Relaxed structures: F-43m InAs(110) on Fm-3m Na2Se(111)

4 cells of InAs(110) on 5 of Na2Se(111), with [1-10] along [1-21]; the film is strained by −2.2% and −4.2% in the plane and +2.5% along its normal. The learned potential PET-MAD placed the film on the substrate, for up to three pairs of terminations. DFT then relaxed up to 6 Å on each side of the interface, with the rest of the substrate held and the rest of the film rigid, and the same atoms of each slab alone.

The interface (44 As, 44 In, 50 Na and 25 Se atoms), relaxed in r2SCAN+rVV10:
163
Lattice="0 8.2494 0 -11.9069 -4.1247 0 0 0 56" pbc="T T F"
Na -9.521 -2.748 6.839
Na -11.903 1.377 6.839
Na -7.14 1.377 6.839
Na -2.377 1.377 6.839
Na -4.758 5.501 6.839
Se -11.9 -1.374 7.71
Se -7.138 -1.374 7.71
Se -9.519 2.751 7.71
Se -4.756 2.751 7.71
Se -2.375 6.876 7.71
Na -11.897 -4.118 8.732
Na -9.516 0.006 8.732
Na -4.753 0.006 8.732
Na -7.134 4.131 8.732
Na -2.372 4.131 8.732
Na -7.149 -1.378 10.659
Na -9.531 2.747 10.659
Na -4.768 2.747 10.659
Na -0.005 2.747 10.659
Na -2.387 6.872 10.659
Se -9.525 0 11.634
Se -4.763 0 11.634
Se 0 0 11.634
Se -7.144 4.125 11.634
Se -2.381 4.125 11.634
Na -9.525 -2.75 12.606
Na -7.144 1.375 12.606
Na -2.381 1.375 12.606
Na -4.763 5.5 12.606
Na 0 5.5 12.606
Na -9.525 0 14.55
Na -4.763 0 14.55
Na 0 0 14.55
Na -7.144 4.125 14.55
Na -2.381 4.125 14.55
Se -9.525 -2.75 15.522
Se -7.144 1.375 15.522
Se -2.381 1.375 15.522
Se -4.763 5.5 15.522
Se 0 5.5 15.522
Na -7.144 -1.375 16.495
Na -9.525 2.75 16.495
Na -4.763 2.75 16.495
Na 0 2.75 16.495
Na -2.381 6.875 16.495
Na -9.525 -2.75 18.439
Na -7.144 1.375 18.439
Na -2.381 1.375 18.439
Na -4.763 5.5 18.439
Na 0 5.5 18.439
Se -7.144 -1.375 19.411
Se -9.525 2.75 19.411
Se -4.763 2.75 19.411
Se 0 2.75 19.411
Se -2.381 6.875 19.411
Na -2.387 4.12 20.27
Na -0.001 8.245 20.325
Na -9.509 0.004 20.396
Na -4.768 0.003 20.391
Na -7.156 4.131 20.38
Na -7.165 -1.411 22.321
Na -9.528 2.801 22.275
Na -11.864 -1.398 22.361
Na -4.797 2.782 22.417
Na -2.405 6.868 22.359
Se -0.024 0.003 23.135
Se -9.507 -0.017 23.312
Se -4.729 0.001 23.25
Se -7.223 4.139 23.266
Se -2.471 4.158 23.898
Na -7.132 1.365 24.026
Na -11.723 1.481 24.134
Na -2.358 1.26 24.234
Na -9.659 -2.732 24.363
Na -4.96 5.6 24.379
As -0.409 2.001 26.587
As -6.624 -2.056 26.667
As -6.447 2.078 26.713
In -1.955 4.113 26.651
As -0.447 6.225 26.776
In -1.837 0.012 27.395
In -7.894 0.059 27.369
In -7.884 4.079 27.395
As -3.593 4.119 28.855
In -5.266 6.115 28.945
In -11.305 -2.069 29.009
In -5.22 2.106 29.044
As -3.737 -0.025 29.131
In -11.268 2.015 29.121
As -9.699 -0.037 29.192
As -9.726 4.11 29.194
As -6.606 -2.092 31.24
In -2.357 4.108 31.208
In -8.184 -0.035 31.331
In -2.279 -0.01 31.316
As -6.646 2.058 31.264
As -0.741 2.072 31.275
In -8.211 4.126 31.326
As -0.761 6.15 31.321
In -11.22 -2.079 33.49
As -9.659 -0.017 33.489
As -3.705 -0.017 33.489
In -11.22 2.046 33.49
In -5.266 2.046 33.49
As -9.659 4.108 33.489
As -3.705 4.108 33.489
In -5.266 6.17 33.49
As -6.682 -2.079 35.694
In -8.243 -0.017 35.695
In -2.29 -0.017 35.695
As -6.682 2.046 35.694
As -0.729 2.046 35.694
In -8.243 4.108 35.695
In -2.29 4.108 35.695
As -0.729 6.17 35.694
In -11.22 -2.079 37.9
As -9.659 -0.017 37.899
As -3.705 -0.017 37.899
In -11.22 2.046 37.9
In -5.266 2.046 37.9
As -9.659 4.108 37.899
As -3.705 4.108 37.899
In -5.266 6.17 37.9
As -6.682 -2.079 40.104
In -8.243 -0.017 40.105
In -2.29 -0.017 40.105
As -6.682 2.046 40.104
As -0.729 2.046 40.104
In -8.243 4.108 40.105
In -2.29 4.108 40.105
As -0.729 6.17 40.104
In -11.22 -2.079 42.309
As -9.659 -0.017 42.309
As -3.705 -0.017 42.309
In -11.22 2.046 42.309
In -5.266 2.046 42.309
As -9.659 4.108 42.309
As -3.705 4.108 42.309
In -5.266 6.17 42.309
As -6.647 -2.076 44.539
In -8.217 -0.014 44.474
In -2.264 -0.014 44.474
As -6.647 2.049 44.539
As -0.694 2.049 44.539
In -8.217 4.111 44.474
In -2.264 4.111 44.474
As -0.694 6.173 44.539
As -9.665 -0.011 46.666
As -3.712 -0.01 46.666
As -9.665 4.114 46.666
As -3.712 4.114 46.666
In -11.233 -2.073 46.81
In -11.233 2.051 46.81
In -5.28 2.051 46.81
In -5.28 6.176 46.81
In -7.79 -0.011 48.437
In -1.836 -0.012 48.437
In -7.79 4.113 48.437
In -1.836 4.113 48.437
As -6.447 -2.074 49.198
As -6.447 2.05 49.198
As -0.494 2.05 49.198
As -0.494 6.175 49.198

The strained slab of F-43m InAs(110) alone (44 As and 44 In atoms), relaxed in r2SCAN+rVV10:
88
Lattice="0 8.2494 0 -11.9069 -4.1247 0 0 0 35.84" pbc="T T F"
As -6.45 -2.076 6.607
As -6.45 2.048 6.607
As -0.497 2.049 6.607
As -0.497 6.173 6.607
In -7.788 -0.014 7.374
In -1.834 -0.014 7.374
In -7.788 4.111 7.374
In -1.835 4.111 7.374
In -11.234 -2.077 8.987
In -11.234 2.048 8.987
In -5.281 2.048 8.987
In -5.281 6.173 8.987
As -9.661 -0.014 9.156
As -3.708 -0.014 9.156
As -9.661 4.11 9.155
As -3.708 4.11 9.156
As -6.639 -2.079 11.27
In -8.21 -0.017 11.344
In -2.257 -0.017 11.344
As -6.639 2.046 11.27
As -0.686 2.045 11.27
In -8.21 4.108 11.344
In -2.257 4.108 11.344
As -0.686 6.17 11.27
In -11.218 -2.082 13.51
As -9.657 -0.02 13.51
As -3.704 -0.02 13.51
In -11.218 2.042 13.51
In -5.265 2.042 13.51
As -9.657 4.105 13.51
As -3.704 4.105 13.51
In -5.265 6.167 13.51
As -6.681 -2.082 15.715
In -8.241 -0.02 15.715
In -2.288 -0.02 15.715
As -6.681 2.043 15.715
As -0.727 2.043 15.715
In -8.241 4.105 15.715
In -2.288 4.105 15.715
As -0.727 6.167 15.715
In -11.218 -2.082 17.92
As -9.657 -0.02 17.92
As -3.704 -0.02 17.92
In -11.218 2.042 17.92
In -5.265 2.042 17.92
As -9.657 4.105 17.92
As -3.704 4.105 17.92
In -5.265 6.167 17.92
As -6.681 -2.082 20.125
In -8.241 -0.02 20.125
In -2.288 -0.02 20.125
As -6.681 2.043 20.125
As -0.727 2.043 20.125
In -8.241 4.105 20.125
In -2.288 4.105 20.125
As -0.727 6.167 20.125
In -11.218 -2.082 22.33
As -9.657 -0.02 22.33
As -3.704 -0.02 22.33
In -11.218 2.042 22.33
In -5.265 2.042 22.33
As -9.657 4.105 22.33
As -3.704 4.105 22.33
In -5.265 6.167 22.33
In -8.215 -0.017 24.494
In -2.262 -0.017 24.494
In -8.215 4.108 24.494
In -2.262 4.108 24.494
As -6.646 -2.079 24.559
As -6.646 2.046 24.559
As -0.692 2.046 24.559
As -0.692 6.17 24.559
As -9.664 -0.014 26.686
As -3.71 -0.014 26.686
As -9.664 4.111 26.686
As -3.71 4.111 26.686
In -11.232 -2.076 26.831
In -11.232 2.048 26.831
In -5.278 2.048 26.831
In -5.278 6.173 26.831
In -7.788 -0.015 28.458
In -1.835 -0.015 28.458
In -7.788 4.11 28.458
In -1.835 4.11 28.458
As -6.446 -2.077 29.218
As -6.446 2.047 29.218
As -0.492 2.047 29.218
As -0.492 6.172 29.218
